Relaxed structures from a DFT study of these cases:
- a top In atom (originally bonded to 5 O) carrying 3 Cl and 1 py (the surface has 3 H on its O atoms; py = pyridine) on bare bixbyite In2O3(111)
- the reaction InCl3(py)* + pyridine(g) → InCl3(py)2* (py = pyridine) at a top In atom (originally bonded to 5 O) on bare bixbyite In2O3(111)
- the reaction InCl3(py)2* + 3 H* (on O) → In vacancy holding 3 H + InCl3(py)2(g) (py = pyridine) at a top In atom (originally bonded to 5 O) on bare bixbyite In2O3(111)
- a top In atom (originally bonded to 5 O) carrying 3 Cl and 2 py (the surface has 3 H on its O atoms; py = pyridine) on bare bixbyite In2O3(111)
- the reaction In* + 3 HCl(g) + 2 pyridine(g) → In vacancy holding 3 H + InCl3(py)2(g) (py = pyridine) at a top In atom (originally bonded to 5 O) on bare bixbyite In2O3(111)
- the etch reaction 1/2 In2O3(s) + 3 HCl(g) + 2 pyridine(g) → InCl3(py)2(g) + 1.5 H2O(g) (py = pyridine) of bulk In2O3 (Ia-3)

They can include metastable forms and reference structures, such as a clean host or a free molecule. Learned potentials proposed many of the starting structures, and made any amorphous part.

A slab (C10Cl3H13In48N2O72), relaxed in r2SCAN+rVV10 with the first 40 atoms held:
148
Lattice="14.3236 0 0 -7.1618 12.4046 0 0 0 27.5" pbc="T T F"
O -0.072 6.263 6
O 1.769 9.211 6
O -1.705 9.331 6
O 3.417 6.011 6.369
O -3.668 6.436 6.37
O 0.243 12.359 6.369
O 10.505 0.03 6.508
O 8.788 2.981 6.468
O 1.933 3.287 6.508
O 5.347 3.3 6.468
O 7.343 6.12 6.468
O 9.039 9.083 6.508
In -0.003 8.268 6.784
In 6.966 1.944 6.857
In 9.152 5.06 6.857
In 5.36 5.396 6.857
In -1.804 5.543 6.966
In 3.259 8.071 6.965
In -1.463 11.191 6.966
In 10.611 2.016 7.104
In 3.6 2.203 7.105
In 1.517 5.307 7.093
In 7.267 8.181 7.105
In -3.327 8.433 7.094
In 1.802 11.065 7.093
In 0.326 2.225 7.333
In -5.4 11.005 7.333
In 5.066 11.575 7.333
O 1.904 0.682 7.372
O 12.775 1.308 7.37
O 6.798 10.41 7.373
O 5.116 0.781 7.595
O 11.085 4.04 7.595
O 5.277 7.579 7.595
O -0.346 4.232 7.854
O 3.665 9.989 7.854
O -3.326 10.585 7.854
O 1.596 7.308 8.069
O -1.633 7.364 8.07
O 0.03 10.133 8.069
O 7.193 2.215 8.978
O 5.459 5.024 8.985
O 8.817 5.161 8.956
O 10.512 1.827 9.223
O 3.528 2.383 9.24
O 7.482 8.199 9.233
O 1.914 4.871 9.323
O 1.98 11.645 9.344
O -3.907 8.316 9.378
O 0.318 1.988 9.469
O -5.593 11.159 9.474
O 5.276 11.679 9.46
In 5.359 1.244 9.749
In 10.54 4.001 9.747
In 12.582 1.364 9.803
In 5.568 7.117 9.784
In 6.851 10.221 9.819
In 2.058 0.853 9.866
In 0.003 4.139 9.977
In 7.189 4.161 9.984
In 3.579 10.336 9.972
In -3.586 10.354 9.984
In 1.732 6.906 10.124
In -2.041 7.454 10.116
In 0.314 10.444 10.099
In 8.727 1.145 10.169
In 3.759 4.289 10.193
In 8.976 6.994 10.174
O -0.335 6.277 10.483
O 1.868 9.01 10.471
O -1.567 9.546 10.501
O -1.942 3.395 10.567
O 5.188 9.036 10.578
O -3.244 12.382 10.6
O 6.852 0.046 10.72
O 10.848 5.898 10.706
O 3.778 6.452 10.748
O 8.877 3.231 11
O 7.114 6.083 10.994
O 5.606 3.059 11.053
O 12.721 0.944 11.84
O 1.701 0.974 11.923
O 7.131 10.557 11.863
H 5.379 3.141 11.992
O 0.299 4.043 12.089
O -3.843 10.128 12.12
O 3.498 10.658 12.097
O 3.213 4.119 12.187
O 9.116 0.68 12.26
O 9.218 7.516 12.333
O 1.486 6.98 12.496
In -0.344 6.027 12.636
O -1.917 7.604 12.614
In 2.111 9.063 12.609
In -1.78 9.687 12.629
O 0.366 10.229 12.647
In -1.518 2.962 12.834
In 10.735 6.098 12.832
In 0.001 12.378 12.833
In 3.499 6.092 12.945
In 5.34 9.559 12.86
In -3.864 12.282 12.916
In 11.091 0.166 12.957
In 8.616 9.506 12.964
In 0.001 0.021 13.097
In 1.796 2.847 13.112
In 9.094 2.894 13.082
In 7.417 6.391 13.073
O -1.967 4.976 13.449
O 3.799 8.165 13.406
O -1.873 11.648 13.415
O 8.995 4.987 13.473
O 5.53 5.558 13.483
O 10.959 2.212 13.63
O 6.951 8.357 13.606
O 7.334 1.894 13.724
O 0.004 1.986 13.919
O 5.41 11.437 13.941
O -5.493 11.324 13.989
O 3.227 1.641 14.147
H 5.517 4.891 14.197
H 6.703 2.304 14.357
Cl 2.244 4.829 14.994
Cl 5.719 3.423 15.688
H -4.078 11.424 15.71
H -5.93 12.388 15.794
In 3.517 2.224 16.097
H -2.896 9.3 16.192
C -3.123 11.428 16.231
C 0.674 0.725 16.357
H 6.04 11.977 16.394
C -2.446 10.244 16.479
N 4.531 0.212 16.598
C 13.671 0.501 16.69
N 1.309 1.863 16.659
C -1.207 10.295 17.099
C 5.718 0.265 17.217
C 12.969 1.513 17.324
C 0.635 2.834 17.29
H -0.651 9.387 17.3
H 6.057 1.252 17.509
H 1.196 3.727 17.529
C -0.695 11.532 17.47
H 11.923 1.384 17.575
C -0.7 2.7 17.624
H 0.263 11.62 17.964
H -1.21 3.518 18.115
Cl 3.734 2.987 18.378

A slab (C10Cl3H13In48N2O72), relaxed in r2SCAN+rVV10 with the first 40 atoms held:
148
Lattice="14.3236 0 0 -7.1618 12.4046 0 0 0 27.5" pbc="T T F"
O -0.072 6.263 6
O 1.769 9.211 6
O -1.705 9.331 6
O 3.417 6.011 6.369
O -3.668 6.436 6.37
O 0.243 12.359 6.369
O 10.505 0.03 6.508
O 8.788 2.981 6.468
O 1.933 3.287 6.508
O 5.347 3.3 6.468
O 7.343 6.12 6.468
O 9.039 9.083 6.508
In -0.003 8.268 6.784
In 6.966 1.944 6.857
In 9.152 5.06 6.857
In 5.36 5.396 6.857
In -1.804 5.543 6.966
In 3.259 8.071 6.965
In -1.463 11.191 6.966
In 10.611 2.016 7.104
In 3.6 2.203 7.105
In 1.517 5.307 7.093
In 7.267 8.181 7.105
In -3.327 8.433 7.094
In 1.802 11.065 7.093
In 0.326 2.225 7.333
In -5.4 11.005 7.333
In 5.066 11.575 7.333
O 1.904 0.682 7.372
O 12.775 1.308 7.37
O 6.798 10.41 7.373
O 5.116 0.781 7.595
O 11.085 4.04 7.595
O 5.277 7.579 7.595
O -0.346 4.232 7.854
O 3.665 9.989 7.854
O -3.326 10.585 7.854
O 1.596 7.308 8.069
O -1.633 7.364 8.07
O 0.03 10.133 8.069
O 7.192 2.216 8.978
O 5.458 5.023 8.985
O 8.817 5.161 8.957
O 10.512 1.828 9.223
O 3.527 2.383 9.24
O 7.482 8.199 9.234
O 1.914 4.872 9.322
O 1.98 11.647 9.342
O -3.907 8.315 9.376
O 0.317 1.988 9.468
O -5.593 11.159 9.474
O 5.276 11.68 9.46
In 5.358 1.245 9.75
In 10.541 4.001 9.748
In 12.582 1.364 9.803
In 5.567 7.116 9.785
In 6.851 10.221 9.818
In 2.058 0.854 9.866
In 0.003 4.139 9.977
In 7.189 4.161 9.984
In 3.578 10.338 9.972
In -3.586 10.352 9.983
In 1.732 6.907 10.125
In -2.04 7.453 10.117
In 0.314 10.446 10.098
In 8.727 1.147 10.169
In 3.758 4.289 10.193
In 8.975 6.993 10.175
O -0.337 6.275 10.482
O 1.869 9.014 10.468
O -1.566 9.544 10.501
O -1.943 3.395 10.568
O 5.188 9.037 10.577
O -3.245 12.381 10.599
O 6.852 0.047 10.719
O 10.847 5.898 10.707
O 3.779 6.451 10.749
O 8.876 3.231 11.001
O 7.113 6.082 10.995
O 5.608 3.056 11.054
O 12.722 0.945 11.84
O 1.702 0.976 11.923
O 7.13 10.557 11.863
H 5.366 3.145 11.99
O 0.302 4.041 12.088
O -3.842 10.125 12.119
O 3.499 10.661 12.096
O 3.22 4.114 12.189
O 9.115 0.683 12.26
O 9.218 7.514 12.334
O 1.487 6.986 12.479
In -0.339 6.025 12.638
O -1.915 7.602 12.617
In 2.111 9.066 12.606
In -1.778 9.686 12.63
O 0.368 10.23 12.649
In -1.514 2.962 12.834
In 10.737 6.097 12.834
In 0.002 12.379 12.833
In 3.495 6.092 12.947
In 5.339 9.559 12.859
In -3.864 12.278 12.907
In 11.092 0.167 12.957
In 8.615 9.503 12.962
In 0.003 0.021 13.099
In 1.801 2.849 13.119
In 9.096 2.893 13.083
In 7.416 6.389 13.075
O -1.965 4.976 13.448
O 3.799 8.166 13.404
O -1.873 11.65 13.406
O 8.996 4.986 13.475
O 5.528 5.558 13.488
O 10.961 2.212 13.632
O 6.95 8.356 13.605
O 7.343 1.89 13.74
O 0.008 1.986 13.919
O 5.411 11.437 13.941
O -5.493 11.321 13.987
O 3.231 1.631 14.145
H 5.511 4.887 14.198
H 6.703 2.301 14.363
Cl 2.203 4.87 14.965
Cl 5.687 3.408 15.695
H -4.092 11.339 15.694
H -5.952 12.349 15.82
In 3.542 2.128 16.111
H -2.903 9.201 16.101
C -3.116 11.329 16.175
C 0.663 0.71 16.361
C -2.435 10.139 16.377
H 5.998 12.011 16.39
N 4.561 0.106 16.534
C 13.65 0.528 16.678
N 1.324 1.836 16.653
C -1.167 10.176 16.938
C 5.777 0.145 17.096
H -0.607 9.263 17.101
C 12.966 1.57 17.281
C 0.668 2.834 17.26
C -0.631 11.406 17.299
H 6.135 1.127 17.384
H 11.912 1.476 17.514
H 1.25 3.715 17.496
C -0.675 2.743 17.574
H 0.349 11.483 17.748
H -1.17 3.581 18.045
Cl 3.775 2.812 18.412

A slab (C10Cl3H13In48N2O72), relaxed in r2SCAN+rVV10 with the first 40 atoms held:
148
Lattice="14.3236 0 0 -7.1618 12.4046 0 0 0 27.5" pbc="T T F"
O -0.072 6.263 6
O 1.769 9.211 6
O -1.705 9.331 6
O 3.417 6.011 6.369
O -3.668 6.436 6.37
O 0.243 12.359 6.369
O 10.505 0.03 6.508
O 8.788 2.981 6.468
O 1.933 3.287 6.508
O 5.347 3.3 6.468
O 7.343 6.12 6.468
O 9.039 9.083 6.508
In -0.003 8.268 6.784
In 6.966 1.944 6.857
In 9.152 5.06 6.857
In 5.36 5.396 6.857
In -1.804 5.543 6.966
In 3.259 8.071 6.965
In -1.463 11.191 6.966
In 10.611 2.016 7.104
In 3.6 2.203 7.105
In 1.517 5.307 7.093
In 7.267 8.181 7.105
In -3.327 8.433 7.094
In 1.802 11.065 7.093
In 0.326 2.225 7.333
In -5.4 11.005 7.333
In 5.066 11.575 7.333
O 1.904 0.682 7.372
O 12.775 1.308 7.37
O 6.798 10.41 7.373
O 5.116 0.781 7.595
O 11.085 4.04 7.595
O 5.277 7.579 7.595
O -0.346 4.232 7.854
O 3.665 9.989 7.854
O -3.326 10.585 7.854
O 1.596 7.308 8.069
O -1.633 7.364 8.07
O 0.03 10.133 8.069
O 7.193 2.215 8.977
O 5.46 5.025 8.984
O 8.817 5.164 8.957
O 10.514 1.827 9.223
O 3.526 2.384 9.239
O 7.482 8.2 9.235
O 1.915 4.872 9.321
O 1.98 11.648 9.342
O -3.907 8.319 9.381
O 0.321 1.985 9.472
O -5.593 11.161 9.476
O 5.276 11.679 9.46
In 5.357 1.244 9.748
In 10.541 4.001 9.747
In 12.584 1.361 9.806
In 5.571 7.118 9.782
In 6.852 10.223 9.825
In 2.062 0.852 9.877
In 0.003 4.138 9.974
In 7.19 4.162 9.982
In 3.578 10.337 9.971
In -3.589 10.359 9.988
In 1.731 6.905 10.124
In -2.042 7.454 10.117
In 0.315 10.445 10.096
In 8.728 1.148 10.167
In 3.761 4.289 10.191
In 8.975 6.996 10.179
O -0.336 6.275 10.478
O 1.867 9.012 10.468
O -1.567 9.549 10.496
O -1.943 3.393 10.567
O 5.188 9.038 10.578
O -3.24 12.384 10.603
O 6.852 0.045 10.718
O 10.846 5.898 10.707
O 3.781 6.453 10.744
O 5.605 3.062 11.047
O 8.877 3.231 10.997
O 7.11 6.082 11
O 12.721 0.941 11.843
O 1.713 0.972 11.937
O 7.129 10.56 11.87
H 5.399 3.133 11.993
O 0.299 4.041 12.082
O -3.84 10.136 12.127
O 3.49 10.66 12.094
O 3.213 4.124 12.185
O 9.111 0.685 12.263
O 9.218 7.517 12.337
O 1.487 6.984 12.484
In -0.341 6.025 12.632
O -1.915 7.603 12.601
In 2.107 9.065 12.606
In -1.786 9.688 12.619
O 0.359 10.233 12.65
In -1.52 2.961 12.829
In 10.736 6.1 12.835
In -0.001 12.384 12.823
In 3.508 6.097 12.932
In 5.339 9.559 12.856
In 11.088 0.167 12.956
In 8.617 9.508 12.973
In -3.877 12.292 12.971
In -0.003 0.018 13.129
In 1.794 2.841 13.098
In 9.089 2.896 13.081
In 7.414 6.39 13.08
O -1.965 4.977 13.447
O 3.799 8.164 13.399
O -1.874 11.651 13.431
O 8.995 4.987 13.473
O 5.531 5.546 13.511
O 10.955 2.214 13.631
O 6.948 8.356 13.607
O 7.296 1.921 13.681
O 0.001 1.99 13.915
O 5.397 11.431 13.942
O -5.5 11.321 13.997
O 3.228 1.68 14.197
H 5.52 4.893 14.238
H 6.684 2.305 14.349
Cl 2.177 4.861 14.955
H -2.177 12.211 15.471
Cl 5.732 3.369 15.76
In 3.397 2.484 16.111
H -5.51 12.263 16.07
C 0.887 0.538 16.427
H 6.493 11.475 16.405
C -2.413 12.018 16.513
C 13.909 0.102 16.603
N 1.247 1.812 16.62
H -1.513 10.077 16.55
C 12.943 1.029 16.967
C 0.32 2.702 16.99
H 11.909 0.727 17.082
H 0.67 3.715 17.144
C -2.05 10.826 17.119
N 4.084 0.568 17.174
C -1.006 2.349 17.166
H -1.729 3.106 17.441
Cl 3.29 3.747 18.182
C 3.762 0.377 18.459
C -2.384 10.621 18.45
H 3.239 1.198 18.938
H -2.112 9.699 18.951
C -3.068 11.618 19.132
H -3.346 11.501 20.17

A slab (C10Cl3H13In48N2O72), relaxed in r2SCAN+rVV10 with the first 40 atoms held:
148
Lattice="14.3236 0 0 -7.1618 12.4046 0 0 0 27.5" pbc="T T F"
O -0.072 6.263 6
O 1.769 9.211 6
O -1.705 9.331 6
O 3.417 6.011 6.369
O -3.668 6.436 6.37
O 0.243 12.359 6.369
O 10.505 0.03 6.508
O 8.788 2.981 6.468
O 1.933 3.287 6.508
O 5.347 3.3 6.468
O 7.343 6.12 6.468
O 9.039 9.083 6.508
In -0.003 8.268 6.784
In 6.966 1.944 6.857
In 9.152 5.06 6.857
In 5.36 5.396 6.857
In -1.804 5.543 6.966
In 3.259 8.071 6.965
In -1.463 11.191 6.966
In 10.611 2.016 7.104
In 3.6 2.203 7.105
In 1.517 5.307 7.093
In 7.267 8.181 7.105
In -3.327 8.433 7.094
In 1.802 11.065 7.093
In 0.326 2.225 7.333
In -5.4 11.005 7.333
In 5.066 11.575 7.333
O 1.904 0.682 7.372
O 12.775 1.308 7.37
O 6.798 10.41 7.373
O 5.116 0.781 7.595
O 11.085 4.04 7.595
O 5.277 7.579 7.595
O -0.346 4.232 7.854
O 3.665 9.989 7.854
O -3.326 10.585 7.854
O 1.596 7.308 8.069
O -1.633 7.364 8.07
O 0.03 10.133 8.069
O 7.19 2.219 8.977
O 5.457 5.024 8.986
O 8.816 5.163 8.958
O 10.513 1.829 9.222
O 3.528 2.385 9.24
O 7.481 8.195 9.235
O 1.913 4.873 9.326
O 1.982 11.651 9.337
O -3.906 8.312 9.378
O 0.317 1.987 9.467
O -5.595 11.16 9.476
O 5.278 11.68 9.461
In 5.356 1.244 9.75
In 10.541 4.003 9.748
In 12.583 1.364 9.802
In 5.565 7.115 9.787
In 6.851 10.218 9.819
In 2.056 0.857 9.868
In 0.001 4.139 9.977
In 7.187 4.162 9.985
In -3.587 10.348 9.982
In 3.58 10.34 9.969
In 1.728 6.91 10.127
In -2.038 7.448 10.119
In 0.315 10.449 10.094
In 8.727 1.15 10.162
In 3.756 4.289 10.197
In 8.974 6.993 10.181
O -0.341 6.267 10.488
O 1.871 9.023 10.461
O -1.562 9.542 10.499
O -1.944 3.392 10.567
O 5.186 9.036 10.577
O -3.25 12.379 10.594
O 6.855 0.048 10.712
O 10.845 5.899 10.71
O 3.779 6.446 10.756
O 8.876 3.233 10.999
O 7.109 6.08 11.003
O 5.614 3.049 11.059
O 12.74 0.945 11.84
O 1.708 0.994 11.93
O 7.131 10.55 11.865
H 5.344 3.154 11.985
O 0.304 4.027 12.083
O -3.841 10.114 12.115
O 3.504 10.664 12.095
O 3.245 4.099 12.202
O 9.121 0.685 12.251
O 9.216 7.51 12.342
O 1.487 7.002 12.442
O -1.905 7.603 12.63
In 2.114 9.072 12.599
In -1.774 9.688 12.624
In -0.321 6.017 12.654
O 0.369 10.236 12.661
In -1.507 2.961 12.834
In 10.744 6.099 12.837
In 0.012 12.385 12.825
In 11.099 0.17 12.95
In 5.34 9.558 12.862
In -3.877 12.269 12.899
In 3.483 6.091 12.955
In 8.616 9.497 12.973
In 0.014 0.012 13.092
In 1.802 2.867 13.145
In 9.104 2.896 13.08
In 7.411 6.383 13.083
O -1.96 4.974 13.444
O 3.794 8.169 13.409
O -1.876 11.673 13.36
O 8.998 4.985 13.477
O 5.52 5.56 13.528
O 10.968 2.212 13.62
O 6.946 8.351 13.61
O 7.368 1.88 13.765
O 0.009 1.977 13.941
O 5.413 11.442 13.944
O -5.485 11.317 13.985
O 3.189 1.607 14.187
H 5.501 4.876 14.223
H 6.721 2.298 14.378
Cl 2.026 4.958 14.876
H 0.563 1.008 15.582
Cl 5.669 3.325 15.741
H -3.753 11.136 15.795
H -2.383 9.056 15.878
C -1.926 10.017 16.089
C -2.701 11.167 16.066
In 3.631 1.847 16.15
C 0.756 0.347 16.425
H 0.057 9.241 16.407
C -0.575 10.122 16.385
H 6.003 11.813 16.354
N -2.196 12.372 16.365
C 6.27 0.072 16.654
C -0.047 11.378 16.661
H 6.629 1.071 16.874
H 1 11.509 16.902
C 6.941 11.881 16.891
N 1.96 0.44 16.997
C 7.224 11.092 17.993
C -4.945 12.113 18.092
Cl 3.403 2.928 18.254
H 6.493 10.387 18.371
C -5.862 11.225 18.618
H -3.975 12.263 18.552
H -5.608 10.648 19.497

A slab (C10Cl3H13In48N2O72), relaxed in r2SCAN+rVV10 with the first 40 atoms held:
148
Lattice="14.3236 0 0 -7.1618 12.4046 0 0 0 27.5" pbc="T T F"
O -0.072 6.263 6
O 1.769 9.211 6
O -1.705 9.331 6
O 3.417 6.011 6.369
O -3.668 6.436 6.37
O 0.243 12.359 6.369
O 10.505 0.03 6.508
O 8.788 2.981 6.468
O 1.933 3.287 6.508
O 5.347 3.3 6.468
O 7.343 6.12 6.468
O 9.039 9.083 6.508
In -0.003 8.268 6.784
In 6.966 1.944 6.857
In 9.152 5.06 6.857
In 5.36 5.396 6.857
In -1.804 5.543 6.966
In 3.259 8.071 6.965
In -1.463 11.191 6.966
In 10.611 2.016 7.104
In 3.6 2.203 7.105
In 1.517 5.307 7.093
In 7.267 8.181 7.105
In -3.327 8.433 7.094
In 1.802 11.065 7.093
In 0.326 2.225 7.333
In -5.4 11.005 7.333
In 5.066 11.575 7.333
O 1.904 0.682 7.372
O 12.775 1.308 7.37
O 6.798 10.41 7.373
O 5.116 0.781 7.595
O 11.085 4.04 7.595
O 5.277 7.579 7.595
O -0.346 4.232 7.854
O 3.665 9.989 7.854
O -3.326 10.585 7.854
O 1.596 7.308 8.069
O -1.633 7.364 8.07
O 0.03 10.133 8.069
O 7.248 2.196 8.939
O 8.793 5.14 8.949
O 5.413 5.063 8.982
O 10.526 1.808 9.227
O 3.472 2.391 9.248
O 7.47 8.2 9.233
O 1.963 4.859 9.415
O -3.927 8.301 9.361
O 1.976 11.638 9.357
O 0.299 1.985 9.477
O -5.595 11.152 9.468
O 5.283 11.672 9.463
In 10.529 3.986 9.737
In 2.051 0.843 9.835
In 5.348 1.332 9.78
In 12.574 1.352 9.844
In 5.566 7.097 9.781
In 6.849 10.211 9.797
In 0.012 4.138 9.977
In 7.133 4.119 9.971
In -3.588 10.348 9.962
In 3.574 10.332 9.953
In 1.76 6.898 10.13
In 8.964 6.97 10.146
In -2.055 7.446 10.11
In 0.29 10.449 10.101
In 8.722 1.14 10.164
In 3.821 4.231 10.354
O -0.318 6.28 10.467
O 1.881 8.997 10.474
O -1.603 9.541 10.463
O -1.942 3.4 10.578
O 5.176 9.013 10.592
O -3.256 12.383 10.608
O 6.829 0.069 10.674
O 10.827 5.884 10.698
O 3.799 6.455 10.854
O 5.586 3.09 11.039
O 8.887 3.22 10.973
O 7.122 6.071 10.972
O 7.124 10.571 11.838
O 1.638 0.944 11.897
O 12.653 0.946 11.898
O 0.271 4.055 12.114
O -3.864 10.087 12.094
O 3.519 10.66 12.057
O 9.048 0.682 12.332
O 3.135 4.191 12.403
O 9.197 7.515 12.351
O -1.946 7.582 12.52
O 0.288 10.284 12.455
H 6.413 2.564 12.564
In -0.368 6.055 12.602
O 1.476 7.044 12.551
In 2.033 9.187 12.61
In -1.803 9.666 12.602
In 7.065 0.038 12.78
In -1.57 2.956 12.842
In 10.71 6.079 12.815
In 5.336 9.626 12.788
In -3.883 12.203 12.836
In 1.739 2.774 13.031
In 9.011 2.883 13.042
In 3.474 6.184 12.981
In 7.409 6.388 13.031
In 8.584 9.501 12.954
In 14.304 0.022 13.123
In 11.011 0.146 13.074
O 6.959 2.171 13.301
H 5.478 4.627 13.272
O -1.982 4.979 13.449
O -1.897 11.618 13.432
O 8.966 4.981 13.483
O 5.516 5.566 13.508
O 6.863 8.347 13.533
O 10.885 2.234 13.648
O 3.674 8.292 13.656
O 5.428 11.437 13.941
O 3.335 1.637 13.955
O 0.007 2.005 13.951
H 4.177 2.107 13.975
O -5.502 11.323 13.961
Cl 2.418 10.881 15.042
H 0.079 10.227 15.323
N 0.427 8.197 15.399
Cl 2.994 5.859 15.531
C -0.388 9.261 15.457
H 0.565 6.148 15.588
C -0.12 6.988 15.604
In 3.011 8.423 15.718
C -1.755 9.16 15.696
H -2.349 10.066 15.732
C -1.471 6.796 15.866
C -2.306 7.902 15.91
H -1.843 5.791 16.011
H -3.364 7.788 16.119
H 5.077 10.711 16.186
H 5.507 6.605 16.314
N 5.206 8.648 16.253
C 5.985 7.571 16.431
C 5.739 9.873 16.357
C 7.085 10.066 16.627
C 7.327 7.686 16.743
H 7.487 11.069 16.654
C 7.886 8.955 16.837
H 7.914 6.79 16.906
H 8.936 9.083 17.075
Cl 2.341 8.618 17.983

A slab (C10Cl3H13In48N2O72), relaxed in r2SCAN+rVV10 with the first 40 atoms held:
148
Lattice="14.3236 0 0 -7.1618 12.4046 0 0 0 27.5" pbc="T T F"
O -0.072 6.263 6
O 1.769 9.211 6
O -1.705 9.331 6
O 3.417 6.011 6.369
O -3.668 6.436 6.37
O 0.243 12.359 6.369
O 10.505 0.03 6.508
O 8.788 2.981 6.468
O 1.933 3.287 6.508
O 5.347 3.3 6.468
O 7.343 6.12 6.468
O 9.039 9.083 6.508
In -0.003 8.268 6.784
In 6.966 1.944 6.857
In 9.152 5.06 6.857
In 5.36 5.396 6.857
In -1.804 5.543 6.966
In 3.259 8.071 6.965
In -1.463 11.191 6.966
In 10.611 2.016 7.104
In 3.6 2.203 7.105
In 1.517 5.307 7.093
In 7.267 8.181 7.105
In -3.327 8.433 7.094
In 1.802 11.065 7.093
In 0.326 2.225 7.333
In -5.4 11.005 7.333
In 5.066 11.575 7.333
O 1.904 0.682 7.372
O 12.775 1.308 7.37
O 6.798 10.41 7.373
O 5.116 0.781 7.595
O 11.085 4.04 7.595
O 5.277 7.579 7.595
O -0.346 4.232 7.854
O 3.665 9.989 7.854
O -3.326 10.585 7.854
O 1.596 7.308 8.069
O -1.633 7.364 8.07
O 0.03 10.133 8.069
O 7.254 2.199 8.934
O 5.43 5.055 8.971
O 8.797 5.143 8.951
O 10.529 1.812 9.229
O 3.472 2.387 9.245
O 7.47 8.199 9.236
O 1.962 4.849 9.413
O -3.928 8.3 9.362
O 1.978 11.647 9.357
O 0.299 1.987 9.479
O -5.596 11.15 9.468
O 5.275 11.673 9.468
In 10.533 3.99 9.739
In 2.05 0.841 9.833
In 5.349 1.333 9.776
In 12.575 1.356 9.845
In 5.576 7.096 9.771
In 6.845 10.214 9.787
In 0.005 4.147 9.987
In 7.139 4.118 9.967
In -3.585 10.347 9.966
In 3.561 10.334 9.962
In 1.759 6.883 10.124
In -2.055 7.445 10.114
In 0.287 10.461 10.097
In 8.723 1.147 10.164
In 8.967 6.969 10.151
In 3.831 4.225 10.34
O 1.878 8.995 10.449
O -0.338 6.274 10.482
O -1.604 9.54 10.465
O -1.942 3.4 10.59
O 5.169 9.019 10.586
O -3.257 12.383 10.608
O 6.832 0.089 10.671
O 10.823 5.885 10.708
O 3.834 6.431 10.826
O 5.592 3.088 11.034
O 8.891 3.221 10.975
O 7.122 6.069 10.978
O 7.121 10.569 11.829
O 1.637 0.94 11.896
O 12.65 0.949 11.901
O 0.276 4.065 12.129
O -3.86 10.088 12.1
O 3.478 10.645 12.092
O 9.047 0.692 12.35
O 3.162 4.164 12.405
O 1.542 6.973 12.407
O 9.196 7.514 12.356
O 0.301 10.325 12.4
O -1.947 7.596 12.534
H 6.415 2.574 12.559
In -0.347 6.086 12.641
In 1.979 9.132 12.585
In -1.778 9.671 12.61
In 7.059 0.049 12.779
In 10.721 6.084 12.828
In 5.329 9.626 12.761
In -3.885 12.195 12.84
In -1.564 2.974 12.855
In 3.502 6.158 12.94
In 8.583 9.501 12.944
In 1.736 2.771 13.026
In 9.015 2.888 13.043
In 7.412 6.39 13.031
In 14.3 0.024 13.108
In 11.011 0.149 13.068
O 6.955 2.185 13.303
H 5.493 4.622 13.352
O -1.897 11.617 13.426
O -1.965 5.002 13.468
O 8.967 4.983 13.491
O 6.855 8.35 13.537
O 5.521 5.569 13.56
O 3.69 8.272 13.592
O 10.891 2.238 13.656
H 4.171 2.108 13.934
O 5.423 11.431 13.935
O 3.332 1.633 13.963
O 0.006 1.998 13.955
O -5.519 11.32 13.962
Cl 0.452 8.26 14.959
Cl 2.548 10.919 15.345
Cl 2.919 5.876 15.565
In 2.969 8.429 15.584
H 5.121 10.671 16.065
N 5.122 8.613 16.307
C 5.734 9.809 16.295
H 7.564 10.91 16.401
H 5.322 6.56 16.452
C 5.854 7.503 16.503
C 7.102 9.935 16.486
C 7.217 7.557 16.727
C 7.852 8.794 16.715
H 7.767 6.637 16.882
H 8.924 8.865 16.86
H 1.173 6.755 17.518
N 2.27 8.482 17.747
H 3.286 10.242 18.095
C 1.435 7.546 18.211
C 2.629 9.502 18.536
C 0.934 7.593 19.501
H 0.261 6.818 19.841
C 2.166 9.618 19.834
C 1.305 8.646 20.325
H 2.473 10.46 20.44
H 0.924 8.712 21.336
